Relaxed surfaces of Y6RuTe2 (P-62m)

Miller indices refer to the conventional cell with roughly a = 8.2 Å, c = 4.0 Å. A slab's termination, or an adsorbate's site, needn't be the most stable one. Unless it was free, the lattice is the bulk crystal's, which may come from another functional.

A (10-11) slab (3 Ru, 6 Te and 18 Y atoms), relaxed in r2SCAN+rVV10 with the first 11 atoms held:
27
Lattice="8.2859 0 0 4.1429 8.2323 0 0 0 25.4826" pbc="T T F"
Y 10.791 7.737 10.799
Y 6.307 2.966 11.167
Y 6.648 6.428 11.535
Y 0.989 1.473 12.007
Te 4.143 0.881 12.339
Y 3.276 3.955 12.925
Ru 8.286 3.955 12.925
Te 4.143 7.028 13.511
Y 9.275 6.437 13.844
Y 6.648 1.482 14.316
Y 6.307 4.943 14.684
Y 6.235 0.958 7.709
Y 6.737 4.274 8.22
Y 5.136 7.836 8.575
Te 8.231 7.115 8.767
Ru 8.095 1.827 9.369
Y 3.345 1.978 9.523
Te 4.148 5.052 9.94
Y 9.301 4.514 10.365
Y 2.476 0.135 15.176
Y 9.178 3.545 15.729
Te 4.028 2.983 15.901
Y 3.26 6.145 16.411
Ru 8.566 6.495 16.356
Te 8.336 0.816 17.133
Y 5.255 0.553 17.457
Y 6.851 6.132 18.034

A (10-12) slab (6 Ru, 12 Te and 36 Y atoms), relaxed in r2SCAN+rVV10 with the first 20 atoms held:
54
Lattice="8.2859 0 0 0 14.9079 0 0 0 26.5458" pbc="T T F"
Y 6.648 13.269 11.128
Y 2.505 11.823 11.534
Te 4.143 3.941 11.655
Y 0.989 3.287 11.838
Y 6.307 1.638 12.302
Ru 4.143 9.092 12.302
Y 7.419 9.092 12.302
Y 0.989 14.896 12.766
Te 4.143 14.243 12.949
Y 2.505 6.361 13.07
Y 6.648 4.915 13.476
Te 0 11.94 13.597
Y 5.132 11.287 13.78
Ru 0 2.184 14.244
Y 3.276 2.184 14.244
Y 2.164 9.638 14.244
Y 5.132 7.988 14.708
Te 0 7.335 14.891
Y 6.648 14.361 15.012
Y 2.505 12.915 15.418
Y 3.142 8.276 6.934
Te 4.012 2.772 7.787
Y 0.956 2.286 8.159
Y 7.279 7.635 8.412
Y 6.211 0.65 8.536
Ru 4.44 7.573 8.774
Y 1.066 13.589 8.788
Te 4.166 13.153 9.041
Y 2.672 5.307 9.124
Y 6.39 4.07 9.443
Te 8.245 10.712 9.632
Y 5.129 10.16 9.754
Ru 0.104 0.675 10.203
Y 3.275 1.074 10.415
Y 2.215 8.496 10.375
Te 0.036 6.213 10.975
Y 5.223 6.857 11.157
Y 1.08 4.419 15.388
Te 4.179 5.063 15.571
Y 7.418 10.201 16.131
Y 6.358 2.78 16.171
Ru 4.247 10.601 16.343
Y 0.986 1.116 16.792
Te 4.102 0.563 16.914
Y 2.247 7.205 17.103
Y 6.815 5.968 17.422
Te 0.023 13.03 17.504
Ru 0.297 3.703 17.772
Y 5.209 12.595 17.757
Y 2.068 10.626 18.01
Y 3.136 3.641 18.134
Y 5.099 8.99 18.387
Te 8.155 8.504 18.759
Y 7.285 2.999 19.612

A (11-21) slab (4 Ru, 8 Te and 24 Y atoms), relaxed in r2SCAN+rVV10 with the first 18 atoms held:
36
Lattice="9.216 0 0 -1.9585 9.0055 0 0 0 25.4815" pbc="T T F"
Te 6.374 0.286 10.54
Te -1.075 6.289 10.54
Y 6.478 3.517 10.843
Y 2.06 7.077 10.843
Y 3.539 1.661 11.231
Y 0.871 3.811 11.231
Y 0.294 0.364 11.381
Ru 3.533 4.383 11.986
Y 5.305 6.583 12.051
Te 8.141 2.478 13.431
Te 0.691 8.481 13.431
Y 5.785 0.264 13.733
Y -0.972 5.709 13.733
Y 5.305 3.852 14.121
Y 2.637 6.003 14.121
Y 2.06 2.556 14.271
Ru 5.299 6.575 14.876
Y 7.072 8.775 14.941
Te 6.407 4.04 7.634
Te 2.586 7.119 7.634
Y 4.743 1.305 8.075
Y 0.267 4.912 8.075
Y 8.454 1.706 8.409
Y -0.13 8.624 8.409
Y 5.795 7.19 8.549
Ru 1.819 2.257 8.978
Y 3.578 4.44 9.16
Te 4.358 1.631 16.468
Y 7.511 2.412 16.511
Te 0.667 4.605 16.468
Y 0.76 7.852 16.511
Y 3.849 4.776 16.916
Y 7.068 6.055 17.066
Y 4.414 8.193 17.066
Ru 7.197 8.93 17.476
Y 1.453 1.803 17.876

A (11-20) slab (3 Ru, 6 Te and 18 Y atoms), relaxed in r2SCAN+rVV10 with the first 9 atoms held:
27
Lattice="4.0346 0 0 0 14.3516 0 0 0 26.5536" pbc="T T F"
Y 2.017 7.176 11.793
Y 0 4.339 12.133
Y 0 10.013 12.133
Y 0 0 12.904
Te 2.017 2.392 13.771
Ru 0 7.176 13.771
Te 2.017 11.96 13.771
Y 2.017 5.462 14.761
Y 2.017 8.889 14.761
Y 2.017 0 7.349
Y 0 2.866 8.192
Y 0 11.486 8.192
Y 0 7.176 8.963
Ru 0 0 9.128
Te 2.017 4.83 9.651
Te 2.017 9.521 9.651
Y 2.017 1.646 10.547
Y 2.017 12.706 10.547
Y 2.017 0 15.998
Y 0 2.824 16.247
Y 0 11.528 16.247
Y 0 7.176 17.035
Te 2.017 4.758 17.84
Te 2.017 9.593 17.84
Ru 0 0 17.881
Y 2.017 1.705 18.963
Y 2.017 12.647 18.963

A (21-31) slab (5 Ru, 10 Te and 30 Y atoms), relaxed in r2SCAN+rVV10 with the first 18 atoms held:
45
Lattice="9.216 0 0 -0.1922 11.5643 0 0 0 26.5982" pbc="T T F"
Y 4.403 10.635 11.189
Y 9.03 1.96 11.29
Te 0.691 7.05 11.401
Y 7.072 8.553 11.726
Ru 7.065 11.379 11.777
Te 4.416 4.143 12.152
Y 7.551 4.982 12.248
Y 3.826 7.336 12.196
Y 2.753 1.534 13.138
Y 6.362 1.916 13.44
Y 1.58 4.805 13.541
Te 2.457 9.894 13.652
Ru 9.024 2.659 14.028
Y 8.838 11.398 13.977
Te 6.182 6.988 14.403
Y 5.593 10.18 14.446
Y 0.101 7.826 14.499
Y 4.519 4.379 15.388
Te 0.695 9.69 7.665
Y 3.78 10.681 7.988
Y 8.263 7.314 8.792
Y 2.743 7.742 8.956
Y 7.144 10.641 9.004
Te 8.032 4.139 9.148
Ru 5.303 8.589 9.344
Y 5.35 5.837 9.511
Te 2.586 1.267 9.92
Y 5.636 2.098 10.05
Y 2.05 4.489 10.022
Y 0.807 10.161 10.891
Y 8.152 4.793 15.62
Y 3.16 7.375 15.621
Te 4.472 1.153 15.967
Y 1.646 2.674 16.265
Y 7.587 1.618 16.602
Y 2.02 10.585 16.625
Ru 1.448 5.427 16.839
Te 7.961 9.976 16.778
Y 6.221 7.403 17.44
Ru 3.671 8.625 17.862
Te 6.166 4.235 18.116
Y 0.758 7.77 18.111
Y 5.061 10.596 18.371
Y 3.448 5.753 18.642
Y -0.034 4.377 18.799

A (31-40) slab (6 Ru, 12 Te and 36 Y atoms), relaxed in r2SCAN+rVV10 with the first 23 atoms held:
54
Lattice="4.0346 0 0 0 29.8752 0 0 0 29.0372" pbc="T T F"
Ru 0 2.298 12.001
Y 2.017 9.793 12.09
Y 2.017 4.219 12.476
Te 2.017 14.938 12.664
Y 0 7.161 13.204
Y 0 25.039 13.158
Te 2.017 27.577 13.328
Y 2.017 0.926 13.426
Y 0 20.656 13.621
Ru 0 10.341 13.991
Y 2.017 17.836 14.08
Y 2.017 12.262 14.466
Te 2.017 22.981 14.654
Y 0 3.207 15.148
Y 0 15.205 15.194
Te 2.017 5.745 15.318
Y 2.017 8.97 15.417
Y 0 28.7 15.611
Ru 0 18.385 15.981
Y 2.017 25.879 16.071
Y 2.017 20.305 16.456
Te 2.017 1.149 16.645
Y 0 11.25 17.138
Y 2.017 23.415 7.873
Y 0 26.434 7.856
Te 2.017 28.669 8.866
Y 0 20.94 9.468
Ru 0 24.093 9.538
Y 0 4.692 9.942
Y 2.017 1.726 10.085
Y 2.017 25.886 10.494
Te 2.017 6.95 10.763
Y 0 28.898 11.308
Y 0 17.002 11.374
Te 2.017 19.44 11.361
Y 2.017 22.729 11.383
Y 0 12.72 11.885
Y 0 23.273 17.188
Te 2.017 13.747 17.259
Y 2.017 16.962 17.441
Y 0 6.88 17.596
Y 2.017 4.088 18.111
Ru 0 26.209 18.302
Y 2.017 28.27 18.368
Te 2.017 9.209 18.573
Y 0 19.488 18.9
Y 0 1.446 19.067
Te 2.017 21.856 19.253
Y 2.017 24.956 19.601
Ru 0 4.846 19.855
Y 2.017 6.659 20.535
Y 0 27.614 20.921
Te 2.017 0.172 21.128
Y 2.017 3.357 21.336

A (21-31) slab (5 Ru, 10 Te and 30 Y atoms), relaxed in r2SCAN+rVV10 with the first 16 atoms held:
45
Lattice="9.216 0 0 -0.1922 11.5643 0 0 0 25.6645" pbc="T T F"
Ru 1.766 2.845 10.791
Te 8.141 7.174 11.166
Y 7.551 10.366 11.21
Y 2.06 8.012 11.262
Y 6.478 4.565 12.152
Y 0.871 4.946 12.454
Y 5.305 7.835 12.555
Te 6.374 1.36 12.667
Y 3.539 2.864 12.991
Ru 3.533 5.689 13.042
Te 0.691 10.018 13.417
Y 0.294 1.647 13.461
Y 3.826 10.857 13.513
Y 8.244 7.409 14.403
Y 2.637 7.791 14.705
Y 7.072 10.68 14.806
Y 2.833 10.262 7.919
Y 6.68 11.116 7.915
Y 1.735 1.923 8.053
Te 2.581 7.12 8.146
Y 9.026 8.679 8.44
Ru 0.093 11.228 8.755
Te 6.338 4.261 8.95
Y 5.79 7.528 9
Y 0.181 5.148 9.187
Y 4.732 1.624 9.954
Y 8.326 2.012 10.144
Y 3.556 4.993 10.281
Te 4.505 10.043 10.466
Y 1.872 0.06 10.872
Te 8.23 4.199 14.903
Y 5.338 5.806 15.199
Ru 5.093 8.682 15.602
Te 2.66 1.34 15.707
Y 5.944 2.233 15.826
Y 2.119 4.561 15.836
Y 0.775 10.295 16.538
Te 0.694 7.151 17.213
Y 4.484 10.848 17.19
Ru 7.324 11.515 17.19
Y 9.071 1.929 17.299
Y 7.104 8.65 17.545
Y 7.621 5.044 17.792
Y 3.823 7.371 17.759
Te 4.634 4.295 17.876

A (21-30) slab (4 Ru, 8 Te and 24 Y atoms), relaxed in r2SCAN+rVV10 with the first 12 atoms held:
36
Lattice="4.0346 0 0 0 21.9224 0 0 0 26.8764" pbc="T T F"
Y 0 20.393 11.435
Te 2.017 6.264 11.603
Ru 0 1.566 12.507
Y 0 16.278 13.012
Y 0 11.872 13.074
Y 2.017 3.435 13.154
Y 2.017 9.021 13.276
Te 2.017 18.791 13.411
Y 2.017 0.07 13.802
Y 0 6.3 14.147
Te 2.017 14.093 14.315
Ru 0 9.395 15.219
Y 2.017 15.157 7.593
Y 0 18.164 7.848
Y 0 12.551 8.97
Te 2.017 20.316 9.007
Ru 0 15.676 9.311
Y 2.017 17.389 10.426
Y 2.017 1.213 10.519
Y 0 8.444 10.514
Y 0 4.124 10.624
Te 2.017 10.876 10.713
Y 2.017 14.165 11.031
Y 0 2.207 15.802
Y 2.017 11.301 15.785
Y 0 19.73 15.783
Y 2.017 16.911 16.049
Te 2.017 4.68 16.083
Y 2.017 7.89 16.557
Y 0 14.202 16.772
Te 2.017 0.034 16.983
Ru 0 17.501 17.851
Y 0 10.363 18.176
Te 2.017 12.737 18.713
Y 2.017 19.239 18.7
Y 2.017 15.878 19.203

A (20-21) slab (4 Ru, 8 Te and 24 Y atoms), relaxed in r2SCAN+rVV10 with the first 12 atoms held:
36
Lattice="8.2859 0 0 4.1429 10.7984 0 0 0 25.9102" pbc="T T F"
Te 4.143 5.948 11.225
Y 2.505 3.147 11.339
Y 6.307 10.552 12.119
Y 6.648 7.16 12.898
Te 8.286 4.358 13.012
Y 9.275 9.414 13.399
Ru 4.143 1.261 13.459
Y 7.419 1.261 13.459
Y 5.132 3.907 13.519
Te 4.143 8.963 13.906
Y 2.505 6.162 14.02
Y 2.164 2.769 14.8
Te 4.202 8.721 7.623
Y 9.109 3.278 7.719
Y 9.421 8.51 8.083
Y 3.189 5.755 8.351
Te 3.976 2.762 8.482
Ru 8.789 5.475 8.679
Y 6.486 10.792 8.688
Y 6.469 7.305 9.203
Y 6.705 4.109 10.233
Te 8.286 1.324 10.288
Ru 8.05 9.216 10.302
Y 5.157 0.839 10.74
Y 3.474 8.991 10.752
Y 9.312 6.685 10.982
Y 6.631 10.205 15.593
Te 8.286 7.356 15.777
Y 5.168 1.535 16.022
Y 7.443 4.2 16.083
Y 5.115 6.747 16.176
Ru 4.145 4.188 16.297
Y 10.878 9.157 16.516
Te 8.289 1.18 16.632
Y 2.227 5.678 17.418
Y 2.658 2.437 18.02

A (30-31) slab (5 Ru, 10 Te and 30 Y atoms), relaxed in r2SCAN+rVV10 with the first 16 atoms held:
45
Lattice="8.2859 0 0 4.1429 14.0711 0 0 0 25.5876" pbc="T T F"
Y 6.648 8.965 11.119
Y 9.275 11.273 11.181
Y 2.164 1.546 11.765
Te 8.286 6.237 11.765
Te 4.143 10.927 11.765
Y 5.132 5.891 12.349
Y 2.505 8.199 12.411
Ru 4.143 3.282 12.794
Y 7.419 3.282 12.794
Y 5.132 0.673 13.239
Y 6.648 12.436 13.177
Te 8.286 0.327 13.823
Y 2.164 5.017 13.823
Te 8.286 9.707 13.823
Y 5.132 9.361 14.406
Y 10.791 11.67 14.468
Y 6.674 9.11 7.589
Te 4.13 13.12 7.711
Y 9.297 12.824 8.012
Y 2.358 1.174 8.488
Y 3.288 10.305 8.834
Ru 8.571 10.171 8.915
Y 9.325 7.673 9.116
Y 6.729 5.503 9.171
Y 6.372 12.034 9.632
Te 8.237 2.749 9.748
Te 4.212 7.383 9.654
Y 5.133 2.451 10.24
Ru 8.28 13.964 10.284
Y 2.455 4.654 10.398
Y 11.54 13.821 10.698
Y 7.45 6.783 14.857
Y 2.403 1.864 15.205
Y 5.129 4.098 15.347
Ru 4.133 6.63 15.275
Te 8.225 3.798 15.837
Te 8.204 13.275 15.891
Y 10.569 8.565 15.958
Y 6.677 1.049 16.343
Y 5.033 12.82 16.619
Ru 4.55 10.339 16.692
Y 7.412 10.356 16.732
Y 2.343 5.387 17.088
Y 5.244 7.747 17.503
Te 8.349 7.571 17.876

A (30-31) slab (10 Ru, 20 Te and 60 Y atoms), relaxed in r2SCAN+rVV10 with the first 32 atoms held:
90
Lattice="8.2859 0 0 0 28.1423 0 0 0 25.5876" pbc="T T F"
Y 6.648 5.494 11.119
Y 2.505 19.566 11.119
Y 0.989 7.803 11.181
Y 5.132 21.874 11.181
Te 0 2.766 11.765
Te 4.143 7.457 11.765
Y 6.307 12.147 11.765
Te 4.143 16.837 11.765
Te 0 21.528 11.765
Y 2.164 26.218 11.765
Y 5.132 2.42 12.349
Y 0.989 16.491 12.349
Y 2.505 4.729 12.411
Y 6.648 18.8 12.411
Ru 0 13.882 12.794
Y 3.276 13.882 12.794
Ru 4.143 27.953 12.794
Y 7.419 27.953 12.794
Y 6.648 8.965 13.177
Y 0.989 11.273 13.239
Y 2.505 23.036 13.177
Y 5.132 25.344 13.239
Y 2.164 1.546 13.823
Te 0 6.237 13.823
Te 4.143 10.927 13.823
Y 6.307 15.618 13.823
Te 4.143 20.308 13.823
Te 0 24.998 13.823
Y 5.132 5.891 14.406
Y 0.989 19.962 14.406
Y 2.505 8.199 14.468
Y 6.648 22.27 14.468
Y 2.486 19.753 7.55
Te 4.221 0.43 7.731
Te 4.209 9.594 7.706
Y 1.111 9.42 8.09
Y 5.122 23.451 8.064
Y 6.501 11.775 8.479
Y 2.549 26.088 8.455
Y 0.884 4.349 8.943
Ru 0.409 6.813 8.899
Y 3.269 6.811 8.855
Ru 4.343 20.828 8.924
Y 7.403 20.897 8.856
Y 5.159 18.318 9.118
Y 6.582 1.963 9.206
Y 2.586 16.105 9.173
Y 6.423 8.592 9.624
Y 2.139 22.683 9.572
Te 4.104 13.362 9.748
Te 0.044 17.974 9.671
Te 8.257 27.384 9.703
Te 4.07 3.945 9.763
Y 1.002 13.041 10.231
Y 2.439 1.222 10.288
Ru 8.246 10.535 10.31
Ru 4.102 24.537 10.309
Y 5.152 27.1 10.278
Y 6.605 15.262 10.405
Y 3.338 10.368 10.744
Y 7.416 24.417 10.731
Y 7.481 3.326 14.844
Y 3.273 17.419 14.857
Y 2.462 26.574 15.183
Ru 4.103 3.159 15.278
Y 6.582 12.471 15.3
Y 1.009 14.736 15.31
Ru 8.245 17.299 15.279
Y 5.145 0.653 15.357
Te 8.247 0.331 15.84
Te 8.213 9.748 15.825
Te 4.114 14.452 15.885
Te 4.187 23.862 15.917
Y 2.28 5.102 15.963
Y 6.282 19.152 16.016
Y 2.439 11.73 16.382
Y 6.729 25.731 16.415
Y 1.016 23.518 16.47
Y 5.027 9.345 16.645
Ru 4.552 6.88 16.689
Y 7.412 6.882 16.732
Y 3.26 20.939 16.732
Ru 0.2 21.008 16.663
Y 2.358 1.919 17.109
Y 6.692 15.748 17.132
Y 5.254 4.273 17.498
Y 0.979 18.385 17.524
Te 0.066 4.099 17.882
Te 0.078 13.264 17.856
Y 6.629 22.082 18.037
